Relaxed structures from a DFT study of Si substituting for Al at the Σ5 (210)[001] symmetric tilt grain boundary in CsCl-type RuAl

They can include metastable forms and reference structures, such as a clean host or a free molecule. Learned potentials proposed many of the starting structures, and made any amorphous part.

A slab (Al101Ru102Si, net moment 1.5 μB), relaxed in r2SCAN with the first 36 atoms held:
204
Lattice="8.9491 0 0 0 13.3405 0 0 0 34.93" pbc="T T F"
Al 1.495 3.651 14.6
Al 4.478 3.651 14.6
Al 7.461 3.651 14.6
Ru 0.003 8.196 14.879
Ru 2.986 8.196 14.879
Ru 5.969 8.196 14.879
Ru 0.003 1.522 14.97
Ru 2.986 1.522 14.97
Ru 5.969 1.522 14.97
Al 1.495 12.817 15.51
Al 4.478 12.817 15.51
Al 7.461 12.817 15.51
Ru 1.495 6.225 15.707
Ru 4.478 6.225 15.707
Ru 7.461 6.225 15.707
Ru 0.003 10.901 16.637
Ru 2.986 10.901 16.637
Ru 5.969 10.901 16.637
Al 1.495 8.833 16.731
Al 4.478 8.833 16.731
Al 7.461 8.833 16.731
Al 1.495 2.046 16.805
Al 4.478 2.046 16.805
Al 7.461 2.046 16.805
Ru 0.003 4.036 16.999
Ru 2.986 4.036 16.999
Ru 5.969 4.036 16.999
Al 1.495 5.83 18.106
Al 4.478 5.83 18.106
Al 7.461 5.83 18.106
Al 1.495 12.474 18.094
Al 4.478 12.474 18.094
Al 7.461 12.474 18.094
Ru 0.003 7.904 18.471
Ru 2.986 7.904 18.471
Ru 5.969 7.904 18.471
Al 1.495 0.699 6.54
Al 4.478 0.699 6.54
Al 7.461 0.699 6.54
Al 1.495 7.336 6.501
Al 4.478 7.336 6.501
Al 7.461 7.336 6.501
Ru 0.003 5.449 7.019
Ru 2.986 5.449 7.019
Ru 5.969 5.449 7.019
Ru 0.003 12.149 7.021
Ru 2.986 12.149 7.021
Ru 5.969 12.149 7.021
Al 1.495 3.527 7.737
Al 4.478 3.527 7.737
Al 7.461 3.527 7.737
Al 1.495 10.203 7.707
Al 4.478 10.203 7.707
Al 7.461 10.203 7.707
Ru 0.003 1.567 8.327
Ru 2.986 1.567 8.327
Ru 5.969 1.567 8.327
Ru 0.003 8.225 8.272
Ru 2.986 8.224 8.272
Ru 5.969 8.225 8.272
Al 1.495 6.177 9.002
Al 4.478 6.177 9.002
Al 7.461 6.177 9.002
Al 1.495 12.86 9.025
Al 4.478 12.86 9.025
Al 7.461 12.86 9.025
Ru 0.003 4.186 9.704
Ru 2.986 4.186 9.704
Ru 5.969 4.186 9.703
Ru 0.003 10.868 9.674
Ru 2.986 10.868 9.674
Ru 5.969 10.868 9.674
Al 1.495 8.878 10.322
Al 4.478 8.878 10.322
Al 7.461 8.878 10.322
Al 1.495 2.233 10.421
Al 4.478 2.233 10.421
Al 7.461 2.233 10.421
Ru 0.004 0.225 11
Ru 2.987 0.225 11
Ru 5.97 0.225 11
Ru 0.004 6.862 10.974
Ru 2.987 6.862 10.974
Ru 5.97 6.862 10.974
Al 1.495 4.878 11.65
Al 4.478 4.878 11.65
Al 7.461 4.878 11.65
Al 1.495 11.549 11.64
Al 4.478 11.549 11.64
Al 7.461 11.549 11.64
Ru 0.004 9.561 12.336
Ru 2.987 9.561 12.336
Ru 5.97 9.561 12.336
Ru 0.004 2.963 12.469
Ru 2.987 2.963 12.469
Ru 5.97 2.963 12.469
Al 1.495 7.555 12.891
Al 4.478 7.555 12.891
Al 7.461 7.555 12.891
Al 1.495 0.892 12.957
Al 4.478 0.892 12.957
Al 7.461 0.892 12.957
Ru 0.003 12.207 13.645
Ru 2.986 12.207 13.644
Ru 5.969 12.207 13.645
Ru 0.004 5.592 13.73
Ru 2.987 5.592 13.73
Ru 5.97 5.592 13.73
Al 1.495 10.282 14.361
Al 4.478 10.282 14.361
Al 7.461 10.282 14.361
Ru 0.003 1.186 18.532
Ru 2.986 1.186 18.532
Ru 5.969 1.187 18.533
Al 1.495 3.239 19.198
Al 4.477 3.239 19.198
Al 7.462 3.239 19.198
Al 1.495 9.863 19.255
Al 4.48 9.864 19.252
Al 7.459 9.864 19.252
Ru 0.004 5.19 19.944
Ru 2.987 5.19 19.944
Ru 5.97 5.19 19.942
Ru 0.004 11.812 19.919
Ru 2.986 11.812 19.919
Ru 5.97 11.814 19.919
Al 1.495 0.503 20.576
Al 4.479 0.504 20.576
Al 7.46 0.504 20.576
Al 1.495 7.211 20.562
Al 4.48 7.211 20.561
Al 7.46 7.211 20.561
Ru 0.004 2.504 21.189
Ru 2.986 2.504 21.189
Ru 5.97 2.505 21.188
Ru 0 9.172 21.229
Ru 2.99 9.172 21.229
Ru 5.97 9.171 21.231
Al 1.495 4.486 21.914
Al 4.481 4.486 21.913
Al 7.458 4.486 21.913
Al 4.473 11.142 21.949
Al 7.467 11.142 21.949
Al 1.495 11.138 21.955
Ru 2.991 6.513 22.573
Ru 5.97 6.518 22.573
Ru 8.948 6.513 22.573
Ru 0.002 13.142 22.562
Ru 2.988 13.142 22.562
Ru 5.969 13.144 22.564
Al 1.495 1.825 23.182
Al 4.481 1.826 23.181
Al 7.458 1.825 23.181
Al 1.495 8.483 23.186
Al 4.479 8.498 23.231
Al 7.46 8.498 23.231
Ru 0 3.821 23.884
Ru 2.99 3.821 23.884
Ru 5.969 3.825 23.888
Ru 5.97 10.457 23.936
Ru 0.033 10.435 23.989
Ru 2.958 10.434 23.989
Al 1.495 5.829 24.498
Al 4.479 5.837 24.51
Al 7.46 5.837 24.51
Al 1.496 12.495 24.548
Al 4.476 12.462 24.561
Al 7.464 12.462 24.561
Ru 2.994 1.123 25.171
Ru 5.97 1.116 25.172
Ru 8.946 1.123 25.171
Ru 0.043 7.828 25.359
Ru 2.949 7.829 25.359
Ru 5.97 7.788 25.372
Al 1.495 3.06 25.822
Al 4.495 3.075 25.835
Al 7.446 3.075 25.836
Si 1.496 9.898 25.918
Al 4.512 9.857 25.919
Al 7.428 9.857 25.919
Ru 0.009 5.103 26.466
Ru 2.983 5.102 26.466
Ru 5.97 5.151 26.503
Ru 0.019 11.876 26.625
Ru 2.974 11.876 26.625
Ru 5.971 11.912 26.662
Al 1.496 0.558 27.169
Al 4.471 0.564 27.182
Al 7.469 0.564 27.182
Ru 1.497 7.074 27.329
Ru 4.39 7.093 27.316
Ru 7.549 7.093 27.316
Ru 0.009 2.546 27.843
Ru 2.983 2.546 27.842
Ru 0.064 9.169 27.82
Ru 2.929 9.169 27.821
Ru 5.97 2.537 27.858
Ru 5.971 9.082 27.876
Al 1.496 4.479 28.37
Al 4.475 4.471 28.374
Al 7.466 4.47 28.374
Al 4.48 11.032 28.409
Al 7.461 11.031 28.409
Al 1.496 11.11 28.441

A slab (Al101Ru102Si, net moment 1.7 μB), relaxed in r2SCAN with the first 36 atoms held:
204
Lattice="8.9491 0 0 0 13.3405 0 0 0 34.93" pbc="T T F"
Al 1.495 3.651 14.6
Al 4.478 3.651 14.6
Al 7.461 3.651 14.6
Ru 0.003 8.196 14.879
Ru 2.986 8.196 14.879
Ru 5.969 8.196 14.879
Ru 0.003 1.522 14.97
Ru 2.986 1.522 14.97
Ru 5.969 1.522 14.97
Al 1.495 12.817 15.51
Al 4.478 12.817 15.51
Al 7.461 12.817 15.51
Ru 1.495 6.225 15.707
Ru 4.478 6.225 15.707
Ru 7.461 6.225 15.707
Ru 0.003 10.901 16.637
Ru 2.986 10.901 16.637
Ru 5.969 10.901 16.637
Al 1.495 8.833 16.731
Al 4.478 8.833 16.731
Al 7.461 8.833 16.731
Al 1.495 2.046 16.805
Al 4.478 2.046 16.805
Al 7.461 2.046 16.805
Ru 0.003 4.036 16.999
Ru 2.986 4.036 16.999
Ru 5.969 4.036 16.999
Al 1.495 5.83 18.106
Al 4.478 5.83 18.106
Al 7.461 5.83 18.106
Al 1.495 12.474 18.094
Al 4.478 12.474 18.094
Al 7.461 12.474 18.094
Ru 0.003 7.904 18.471
Ru 2.986 7.904 18.471
Ru 5.969 7.904 18.471
Al 1.494 0.741 6.533
Al 1.494 7.34 6.508
Al 4.482 7.331 6.507
Al 7.456 7.331 6.507
Al 4.464 0.693 6.551
Al 7.474 0.693 6.551
Ru 5.969 5.439 7.026
Ru 0.006 5.45 7.026
Ru 2.982 5.45 7.026
Ru 5.969 12.15 7.015
Ru 0.049 12.179 7.1
Ru 2.939 12.179 7.099
Al 1.494 3.518 7.748
Al 4.463 3.521 7.741
Al 7.475 3.52 7.74
Al 1.495 10.164 7.687
Al 4.466 10.217 7.708
Al 7.472 10.217 7.708
Ru 5.969 1.577 8.32
Ru -0.001 8.224 8.28
Ru 2.99 8.224 8.28
Ru 5.969 8.235 8.272
Ru 0.023 1.532 8.363
Ru 2.966 1.532 8.363
Al 1.494 6.179 9.008
Al 4.483 6.179 9.005
Al 7.455 6.179 9.005
Si 1.495 12.86 9.04
Al 4.523 12.86 9.034
Al 7.415 12.861 9.034
Ru 0 4.186 9.705
Ru 2.989 4.186 9.705
Ru 5.969 4.184 9.704
Ru 0.032 10.907 9.668
Ru 2.957 10.907 9.668
Ru 5.969 10.858 9.683
Al 1.495 8.883 10.322
Al 4.47 8.883 10.322
Al 7.468 8.883 10.322
Al 4.478 2.23 10.425
Al 7.46 2.23 10.425
Al 1.495 2.262 10.444
Ru 0.031 0.21 10.962
Ru 2.959 0.21 10.962
Ru 5.969 0.227 11.013
Ru 0.004 6.863 10.977
Ru 2.986 6.862 10.977
Ru 5.97 6.865 10.975
Al 4.473 11.55 11.639
Al 7.466 11.55 11.639
Al 1.495 4.878 11.653
Al 4.481 4.876 11.652
Al 7.458 4.876 11.652
Al 1.495 11.533 11.671
Ru 0 9.559 12.335
Ru 2.99 9.558 12.335
Ru 5.97 9.561 12.335
Ru 0.002 2.958 12.47
Ru 2.988 2.958 12.47
Ru 5.97 2.958 12.471
Al 1.495 7.555 12.892
Al 4.48 7.554 12.892
Al 7.459 7.554 12.892
Al 1.495 0.887 12.951
Al 4.469 0.888 12.954
Al 7.47 0.888 12.954
Ru 0.002 12.209 13.644
Ru 2.987 12.208 13.644
Ru 5.969 12.207 13.644
Ru 0.003 5.59 13.731
Ru 2.987 5.59 13.731
Ru 5.97 5.592 13.73
Al 1.495 10.281 14.361
Al 4.479 10.282 14.361
Al 7.46 10.282 14.361
Ru 0.003 1.187 18.533
Ru 2.986 1.187 18.533
Ru 5.969 1.187 18.533
Al 1.495 3.24 19.198
Al 4.478 3.24 19.198
Al 7.461 3.24 19.198
Al 1.495 9.863 19.255
Al 4.479 9.864 19.253
Al 7.46 9.864 19.253
Ru 0.004 5.191 19.944
Ru 2.986 5.191 19.944
Ru 5.97 5.19 19.943
Ru 0.004 11.814 19.919
Ru 2.986 11.814 19.919
Ru 5.97 11.814 19.918
Al 1.495 0.504 20.577
Al 4.478 0.504 20.577
Al 7.461 0.504 20.577
Al 1.495 7.21 20.563
Al 4.478 7.21 20.562
Al 7.461 7.21 20.562
Ru 0.003 2.506 21.189
Ru 2.986 2.505 21.189
Ru 5.969 2.506 21.188
Ru 0.002 9.169 21.229
Ru 2.989 9.169 21.229
Ru 5.97 9.169 21.23
Al 1.495 4.488 21.914
Al 4.479 4.487 21.914
Al 7.46 4.487 21.914
Al 1.495 11.144 21.946
Al 4.479 11.145 21.946
Al 7.461 11.144 21.946
Ru 0.002 6.517 22.576
Ru 2.988 6.517 22.575
Ru 5.97 6.516 22.573
Ru 0.004 13.147 22.566
Ru 2.986 13.147 22.566
Ru 5.97 13.147 22.566
Al 1.495 1.827 23.182
Al 4.48 1.827 23.181
Al 7.459 1.827 23.182
Al 1.496 8.498 23.22
Al 4.483 8.495 23.231
Al 7.457 8.495 23.232
Ru 0.001 3.82 23.885
Ru 2.988 3.82 23.885
Ru 5.969 3.822 23.887
Ru 0.003 10.452 23.942
Ru 2.987 10.453 23.942
Ru 5.97 10.454 23.944
Al 1.496 5.827 24.502
Al 4.482 5.831 24.51
Al 7.457 5.831 24.51
Al 1.495 12.466 24.57
Al 4.479 12.463 24.568
Al 7.461 12.463 24.568
Ru 0.001 1.121 25.17
Ru 2.99 1.121 25.17
Ru 5.97 1.118 25.172
Ru 0.014 7.797 25.362
Ru 2.978 7.797 25.362
Ru 5.97 7.791 25.381
Al 1.496 3.061 25.828
Al 4.488 3.072 25.835
Al 7.452 3.072 25.835
Al 1.496 9.877 25.922
Al 4.478 9.862 25.924
Al 7.463 9.861 25.924
Ru 0.008 5.103 26.471
Ru 2.983 5.103 26.472
Ru 5.97 5.136 26.498
Ru 0.001 11.91 26.662
Ru 2.992 11.911 26.662
Ru 5.971 11.904 26.663
Al 1.496 0.567 27.178
Al 4.482 0.569 27.184
Al 7.459 0.569 27.184
Ru 1.496 7.079 27.325
Ru 4.42 7.084 27.334
Ru 7.52 7.085 27.334
Ru 0.005 2.545 27.848
Ru 2.987 2.545 27.848
Ru 5.97 2.547 27.859
Ru 0.022 9.133 27.89
Ru 2.972 9.133 27.89
Ru 5.97 9.09 27.879
Al 1.496 4.474 28.375
Al 4.473 4.477 28.381
Al 7.469 4.477 28.381
Al 4.485 11.038 28.426
Al 7.456 11.037 28.426
Al 1.496 11.072 28.432

A slab (Al101Ru102Si, net moment 1.5 μB), relaxed in r2SCAN with the first 36 atoms held:
204
Lattice="8.9491 0 0 0 13.3405 0 0 0 34.93" pbc="T T F"
Al 1.495 3.651 14.6
Al 4.478 3.651 14.6
Al 7.461 3.651 14.6
Ru 0.003 8.196 14.879
Ru 2.986 8.196 14.879
Ru 5.969 8.196 14.879
Ru 0.003 1.522 14.97
Ru 2.986 1.522 14.97
Ru 5.969 1.522 14.97
Al 1.495 12.817 15.51
Al 4.478 12.817 15.51
Al 7.461 12.817 15.51
Ru 1.495 6.225 15.707
Ru 4.478 6.225 15.707
Ru 7.461 6.225 15.707
Ru 0.003 10.901 16.637
Ru 2.986 10.901 16.637
Ru 5.969 10.901 16.637
Al 1.495 8.833 16.731
Al 4.478 8.833 16.731
Al 7.461 8.833 16.731
Al 1.495 2.046 16.805
Al 4.478 2.046 16.805
Al 7.461 2.046 16.805
Ru 0.003 4.036 16.999
Ru 2.986 4.036 16.999
Ru 5.969 4.036 16.999
Al 1.495 5.83 18.106
Al 4.478 5.83 18.106
Al 7.461 5.83 18.106
Al 1.495 12.474 18.094
Al 4.478 12.474 18.094
Al 7.461 12.474 18.094
Ru 0.003 7.904 18.471
Ru 2.986 7.904 18.471
Ru 5.969 7.904 18.471
Al 1.494 0.699 6.54
Al 4.478 0.699 6.54
Al 7.461 0.699 6.54
Al 1.495 7.336 6.501
Al 4.478 7.336 6.501
Al 7.461 7.336 6.501
Ru 0.003 5.449 7.019
Ru 2.986 5.449 7.019
Ru 5.969 5.449 7.019
Ru 0.003 12.149 7.021
Ru 2.986 12.149 7.021
Ru 5.969 12.149 7.021
Al 1.495 3.527 7.738
Al 4.478 3.527 7.738
Al 7.461 3.527 7.738
Al 1.495 10.203 7.707
Al 4.478 10.203 7.706
Al 7.461 10.203 7.706
Ru 0.003 1.567 8.327
Ru 2.986 1.567 8.327
Ru 5.969 1.567 8.327
Ru 0.003 8.224 8.272
Ru 2.986 8.224 8.272
Ru 5.969 8.224 8.272
Al 1.495 6.177 9.002
Al 4.478 6.177 9.002
Al 7.461 6.177 9.002
Al 1.495 12.86 9.025
Al 4.478 12.86 9.025
Al 7.461 12.86 9.025
Ru 0.003 4.186 9.704
Ru 2.986 4.186 9.704
Ru 5.969 4.186 9.704
Ru 0.003 10.868 9.674
Ru 2.986 10.868 9.674
Ru 5.969 10.868 9.674
Al 1.495 8.878 10.322
Al 4.478 8.878 10.322
Al 7.461 8.878 10.322
Al 1.495 2.233 10.421
Al 4.478 2.233 10.421
Al 7.461 2.233 10.421
Ru 0.004 0.225 11
Ru 2.986 0.225 11
Ru 5.97 0.225 11
Ru 0.004 6.862 10.974
Ru 2.987 6.862 10.974
Ru 5.97 6.862 10.974
Al 1.495 4.878 11.65
Al 4.478 4.878 11.65
Al 7.461 4.878 11.65
Al 1.495 11.549 11.64
Al 4.478 11.549 11.64
Al 7.461 11.549 11.64
Ru 0.004 9.561 12.336
Ru 2.986 9.561 12.336
Ru 5.97 9.561 12.336
Ru 0.004 2.963 12.469
Ru 2.987 2.963 12.469
Ru 5.97 2.963 12.469
Al 1.495 7.555 12.891
Al 4.478 7.555 12.891
Al 7.461 7.555 12.891
Al 1.495 0.892 12.957
Al 4.478 0.892 12.957
Al 7.461 0.892 12.957
Ru 0.003 12.207 13.645
Ru 2.986 12.207 13.645
Ru 5.969 12.207 13.645
Ru 0.004 5.592 13.73
Ru 2.986 5.592 13.73
Ru 5.97 5.592 13.73
Al 1.495 10.282 14.361
Al 4.478 10.282 14.361
Al 7.461 10.282 14.361
Ru 0.003 1.186 18.533
Ru 2.986 1.186 18.533
Ru 5.969 1.186 18.533
Al 1.495 3.238 19.197
Al 4.478 3.239 19.197
Al 7.461 3.239 19.197
Al 1.495 9.863 19.256
Al 4.477 9.862 19.258
Al 7.462 9.861 19.259
Ru 0.004 5.189 19.942
Ru 2.986 5.189 19.942
Ru 5.97 5.19 19.942
Ru 0.003 11.813 19.92
Ru 2.987 11.813 19.92
Ru 5.97 11.813 19.921
Al 1.495 0.501 20.579
Al 4.477 0.501 20.578
Al 7.462 0.502 20.578
Al 1.495 7.213 20.558
Al 4.477 7.214 20.557
Al 7.463 7.214 20.557
Ru 0.003 2.504 21.187
Ru 2.986 2.504 21.187
Ru 5.969 2.503 21.188
Ru 0.007 9.169 21.235
Ru 2.984 9.169 21.236
Ru 5.969 9.169 21.235
Al 1.495 4.486 21.914
Al 4.478 4.487 21.91
Al 7.46 4.487 21.91
Al 1.496 11.145 21.95
Al 4.477 11.144 21.95
Al 7.462 11.144 21.95
Ru 0.006 6.519 22.565
Ru 2.985 6.519 22.564
Ru 5.969 6.523 22.563
Ru 0.003 13.146 22.57
Ru 2.987 13.146 22.57
Ru 5.97 13.147 22.569
Al 1.496 1.825 23.183
Al 4.475 1.824 23.184
Al 7.463 1.824 23.184
Al 1.497 8.491 23.25
Al 4.468 8.496 23.237
Al 7.47 8.496 23.232
Ru 0 3.823 23.881
Ru 2.99 3.824 23.882
Ru 5.968 3.817 23.878
Ru 0.005 10.452 23.949
Ru 2.986 10.453 23.95
Ru 5.97 10.45 23.946
Al 1.497 5.842 24.493
Al 4.478 5.843 24.481
Al 7.459 5.841 24.479
Al 1.496 12.464 24.574
Al 4.478 12.464 24.575
Al 7.462 12.465 24.576
Ru 0.007 1.12 25.179
Ru 2.985 1.119 25.18
Ru 5.969 1.12 25.174
Ru 0 7.782 25.404
Ru 2.988 7.78 25.411
Ru 5.974 7.798 25.363
Al 1.499 3.067 25.808
Al 4.468 3.063 25.836
Al 7.467 3.059 25.832
Al 1.496 9.856 25.931
Al 4.478 9.868 25.929
Al 7.464 9.876 25.927
Ru 5.971 5.099 26.425
Ru 2.991 5.13 26.463
Ru 8.947 5.118 26.451
Ru 0.012 11.912 26.669
Ru 2.983 11.909 26.67
Ru 5.97 11.916 26.669
Al 1.498 0.586 27.203
Al 4.472 0.581 27.194
Al 7.467 0.58 27.192
Ru 4.564 7.078 27.348
Ru 7.401 7.076 27.342
Ru 1.47 7.045 27.41
Ru 5.97 2.564 27.849
Ru 0.021 2.599 27.861
Ru 2.969 2.599 27.866
Ru 3 9.088 27.882
Ru 5.98 9.142 27.901
Ru 8.935 9.106 27.887
Si 1.494 4.462 28.19
Al 4.506 4.518 28.36
Al 7.437 4.516 28.356
Al 1.498 11.021 28.424
Al 4.469 11.049 28.429
Al 7.471 11.065 28.433
